Relaxed structures: P63/mmc Sr(10-11) on Fddd RuAl2(001)

4 cells of Sr(10-11) on 7 of RuAl2(001), with [11-2-3] along [310]; the film is strained by −2.0% and −2.4% in the plane and +1.0% along its normal. The learned potential PET-MAD placed the film on the substrate, for up to three pairs of terminations. DFT then relaxed up to 6 Å on each side of the interface, with the rest of the substrate held and the rest of the film rigid, and the same atoms of each slab alone.

The interface (Al154Ru77Sr32), relaxed in r2SCAN+rVV10:
263
Lattice="-7.0114 4.0471 0 -11.3262 -12.1412 0 0 0 50.4" pbc="T T F"
Al -12.584 -8.755 7.644
Al -14.852 -7.44 7.647
Al -10.229 -7.44 7.647
Al -14.973 -4.708 7.644
Al -10.35 -4.708 7.644
Al -5.727 -4.707 7.644
Al -12.617 -3.393 7.647
Al -7.994 -3.393 7.647
Al -3.371 -3.393 7.647
Al -8.115 -0.661 7.644
Al -3.492 -0.661 7.644
Al -5.76 0.654 7.647
Al -1.137 0.654 7.647
Al -5.881 3.387 7.644
Ru -10.209 -10.122 7.846
Ru -12.598 -6.075 7.846
Ru -7.975 -6.074 7.846
Ru -10.363 -2.027 7.846
Ru -5.74 -2.027 7.846
Ru -8.129 2.02 7.846
Ru -3.506 2.02 7.846
Al -15.985 -9.422 9.912
Al -11.362 -9.422 9.912
Al -16.078 -6.773 9.913
Al -11.455 -6.773 9.913
Al -6.832 -6.773 9.913
Al -13.751 -5.375 9.912
Al -9.128 -5.375 9.912
Al -9.221 -2.726 9.913
Al -4.598 -2.726 9.913
Al -11.516 -1.328 9.912
Al -6.893 -1.328 9.912
Al -2.271 -1.328 9.912
Al -6.986 1.321 9.913
Al -2.363 1.321 9.913
Ru -13.717 -8.098 9.99
Ru -9.094 -8.098 9.99
Ru -11.483 -4.051 9.99
Ru -6.86 -4.051 9.99
Ru -9.248 -0.004 9.99
Ru -4.625 -0.004 9.99
Ru -7.014 4.043 9.99
Al -11.383 -10.808 12.118
Al -13.659 -9.432 12.118
Al -9.036 -9.432 12.118
Ru -16.027 -8.096 12.148
Ru -11.404 -8.096 12.148
Al -13.772 -6.76 12.118
Al -9.149 -6.76 12.118
Al -11.425 -5.385 12.118
Al -6.802 -5.385 12.118
Ru -13.793 -4.049 12.148
Ru -9.17 -4.049 12.148
Ru -4.547 -4.049 12.148
Al -11.538 -2.713 12.118
Al -6.915 -2.713 12.118
Al -9.19 -1.338 12.118
Al -4.567 -1.338 12.118
Ru -6.936 -0.002 12.148
Ru -2.313 -0.002 12.148
Al -9.303 1.334 12.118
Al -4.68 1.334 12.118
Al -6.956 2.709 12.118
Ru -12.521 -10.118 14.309
Al -14.886 -8.786 14.309
Al -10.263 -8.786 14.309
Al -17.166 -7.403 14.309
Al -12.543 -7.403 14.309
Al -7.92 -7.403 14.309
Ru -14.909 -6.071 14.309
Ru -10.286 -6.071 14.309
Ru -5.663 -6.071 14.309
Al -12.652 -4.739 14.309
Al -8.029 -4.739 14.309
Al -10.309 -3.356 14.309
Al -5.686 -3.356 14.309
Ru -8.052 -2.024 14.309
Ru -3.429 -2.023 14.309
Al -10.418 -0.692 14.309
Al -5.795 -0.692 14.309
Al -1.172 -0.692 14.309
Al -8.074 0.691 14.309
Al -3.451 0.691 14.309
Ru -5.817 2.023 14.309
Al -12.466 -11.45 16.502
Ru -10.209 -10.118 16.502
Al -12.575 -8.786 16.502
Al -14.854 -7.403 16.502
Al -10.232 -7.403 16.502
Ru -12.598 -6.071 16.502
Ru -7.975 -6.071 16.502
Al -14.963 -4.739 16.502
Al -10.341 -4.739 16.502
Al -5.718 -4.739 16.502
Al -12.62 -3.356 16.502
Al -7.997 -3.356 16.502
Al -3.374 -3.356 16.502
Ru -10.363 -2.024 16.502
Ru -5.74 -2.024 16.502
Al -8.106 -0.692 16.502
Al -3.483 -0.692 16.502
Al -5.763 0.691 16.502
Ru -8.129 2.023 16.502
Ru -3.506 2.023 16.502
Al -5.872 3.356 16.502
Al -15.972 -9.426 18.695
Al -11.349 -9.426 18.695
Ru -13.715 -8.094 18.695
Ru -9.092 -8.094 18.695
Al -16.081 -6.762 18.695
Al -11.458 -6.762 18.695
Al -6.835 -6.762 18.695
Al -13.737 -5.379 18.695
Al -9.114 -5.379 18.695
Ru -11.48 -4.047 18.695
Ru -6.857 -4.047 18.695
Al -9.223 -2.715 18.695
Al -4.6 -2.715 18.695
Al -11.503 -1.332 18.695
Al -6.88 -1.332 18.695
Al -2.257 -1.332 18.695
Ru -9.246 0 18.695
Ru -4.623 0 18.695
Ru 0 0 18.695
Al -6.989 1.332 18.695
Al -2.366 1.332 18.695
Al -11.381 -10.809 20.888
Al -13.66 -9.426 20.888
Al -9.037 -9.426 20.888
Ru -16.026 -8.094 20.888
Ru -11.403 -8.094 20.888
Al -13.769 -6.762 20.888
Al -9.146 -6.762 20.888
Al -11.426 -5.379 20.888
Al -6.803 -5.379 20.888
Ru -13.792 -4.047 20.888
Ru -9.169 -4.047 20.888
Ru -4.546 -4.047 20.888
Al -11.535 -2.715 20.888
Al -6.912 -2.715 20.888
Al -9.191 -1.332 20.888
Al -4.569 -1.332 20.888
Ru -6.934 0 20.888
Ru -2.312 0 20.888
Al -9.3 1.332 20.888
Al -4.677 1.332 20.888
Al -6.957 2.715 20.888
Ru -12.521 -10.118 23.081
Al -14.886 -8.786 23.081
Al -10.263 -8.786 23.081
Al -17.166 -7.403 23.081
Al -12.543 -7.403 23.081
Al -7.92 -7.403 23.081
Ru -14.909 -6.071 23.081
Ru -10.286 -6.071 23.081
Ru -5.663 -6.071 23.081
Al -12.652 -4.739 23.081
Al -8.029 -4.739 23.081
Al -10.309 -3.356 23.081
Al -5.686 -3.356 23.081
Ru -8.052 -2.024 23.081
Ru -3.429 -2.023 23.081
Al -10.418 -0.692 23.081
Al -5.795 -0.692 23.081
Al -1.172 -0.692 23.081
Al -8.074 0.691 23.081
Al -3.451 0.691 23.081
Ru -5.817 2.023 23.081
Al -12.465 -11.448 25.277
Ru -10.209 -10.116 25.271
Al -12.569 -8.783 25.285
Al -14.855 -7.404 25.278
Al -10.216 -7.406 25.261
Ru -12.599 -6.068 25.266
Ru -7.975 -6.071 25.267
Al -14.954 -4.743 25.285
Al -10.341 -4.739 25.271
Al -5.714 -4.742 25.275
Al -12.625 -3.352 25.274
Al -8.003 -3.354 25.273
Al -3.385 -3.351 25.286
Ru -10.363 -2.021 25.269
Ru -5.738 -2.026 25.265
Al -8.127 -0.686 25.259
Al -3.48 -0.691 25.281
Al -5.767 0.69 25.282
Ru -8.13 2.024 25.273
Ru -3.505 2.024 25.27
Al -5.876 3.356 25.276
Al -11.45 -6.777 27.428
Ru -6.865 -4.058 27.436
Ru -11.474 -4.03 27.439
Al -6.885 -1.308 27.414
Ru -11.328 -12.137 27.468
Al -15.97 -9.436 27.462
Al -11.351 -9.439 27.494
Ru -13.712 -8.085 27.467
Ru -9.093 -8.086 27.459
Al -16.076 -6.736 27.473
Al -6.838 -6.745 27.485
Al -13.728 -5.396 27.501
Al -9.118 -5.372 27.474
Al -9.219 -2.707 27.487
Al -4.609 -2.696 27.501
Al -2.263 -1.352 27.487
Al -11.502 -1.347 27.491
Ru -9.247 -0.002 27.465
Ru -4.622 -0.003 27.466
Al -2.363 1.345 27.472
Al -6.987 1.356 27.487
Ru -16.029 -8.102 29.575
Ru -11.413 -8.052 29.619
Al -11.5 -5.353 29.577
Ru -13.793 -4.043 29.622
Ru -4.547 -4.046 29.627
Al -6.832 -2.728 29.557
Ru -6.925 -0.041 29.595
Ru -2.311 0.014 29.599
Al -11.356 -10.836 29.738
Al -13.709 -9.386 29.711
Al -9.084 -9.368 29.725
Al -9.156 -6.753 29.69
Al -6.836 -5.341 29.749
Ru -9.17 -4.048 29.68
Al -9.197 -1.328 29.717
Al -9.259 1.278 29.748
Al -4.628 1.302 29.706
Al -6.99 2.753 29.728
Al -13.74 -6.779 29.804
Al -11.5 -2.752 29.765
Al -4.591 -1.307 29.796
Sr -16.048 -7.788 32.389
Sr -7.741 -7.573 32.438
Sr -6.509 0.542 32.43
Sr -11.902 -8.696 32.528
Sr -7.499 -3.335 32.477
Sr -10.731 -0.52 32.52
Sr -2.354 -0.341 32.487
Sr -11.037 -4.804 32.589
Sr -14.036 -6.061 35.813
Sr -5.043 -1.916 35.829
Sr -3.884 2.052 35.846
Sr -6.043 -5.97 35.872
Sr -11.221 -11.144 36.185
Sr -10.074 -7.108 36.241
Sr -8.113 1.03 36.221
Sr -9.147 -3.022 36.27
Sr -13.049 -8.496 39.167
Sr -11.97 -4.449 39.167
Sr -10.892 -0.402 39.167
Sr -2.802 -0.402 39.167
Sr -9.03 -9.565 39.648
Sr -7.952 -5.518 39.648
Sr -6.873 -1.47 39.648
Sr -5.794 2.577 39.648
Sr -11.903 -10.968 42.431
Sr -10.824 -6.921 42.431
Sr -9.746 -2.874 42.431
Sr -8.667 1.173 42.431
Sr -14.921 -7.986 42.894
Sr -13.842 -3.939 42.894
Sr -5.752 -3.939 42.894
Sr -4.673 0.108 42.894

The strained slab of P63/mmc Sr(10-11) alone (Sr32), relaxed in r2SCAN+rVV10:
32
Lattice="-7.0114 4.0471 0 -11.3262 -12.1412 0 0 0 24" pbc="T T F"
Sr -16.317 -7.492 6.848
Sr -8.231 -7.49 6.848
Sr -7.159 -3.443 6.85
Sr -6.078 0.603 6.849
Sr -12.336 -8.597 7.308
Sr -11.265 -4.551 7.303
Sr -10.19 -0.501 7.3
Sr -2.093 -0.499 7.303
Sr -14.128 -5.934 10.102
Sr -6.041 -5.933 10.103
Sr -4.961 -1.887 10.1
Sr -3.881 2.158 10.102
Sr -11.201 -11.077 10.573
Sr -10.124 -7.029 10.574
Sr -9.049 -2.983 10.572
Sr -7.971 1.064 10.571
Sr -13.033 -8.42 13.425
Sr -11.954 -4.373 13.425
Sr -10.875 -0.326 13.425
Sr -2.785 -0.326 13.425
Sr -9.014 -9.488 13.907
Sr -7.935 -5.441 13.907
Sr -6.856 -1.394 13.907
Sr -5.778 2.653 13.907
Sr -11.886 -10.892 16.689
Sr -10.808 -6.845 16.689
Sr -9.729 -2.798 16.689
Sr -8.65 1.249 16.689
Sr -14.904 -7.91 17.152
Sr -13.825 -3.862 17.152
Sr -5.735 -3.862 17.152
Sr -4.656 0.185 17.152
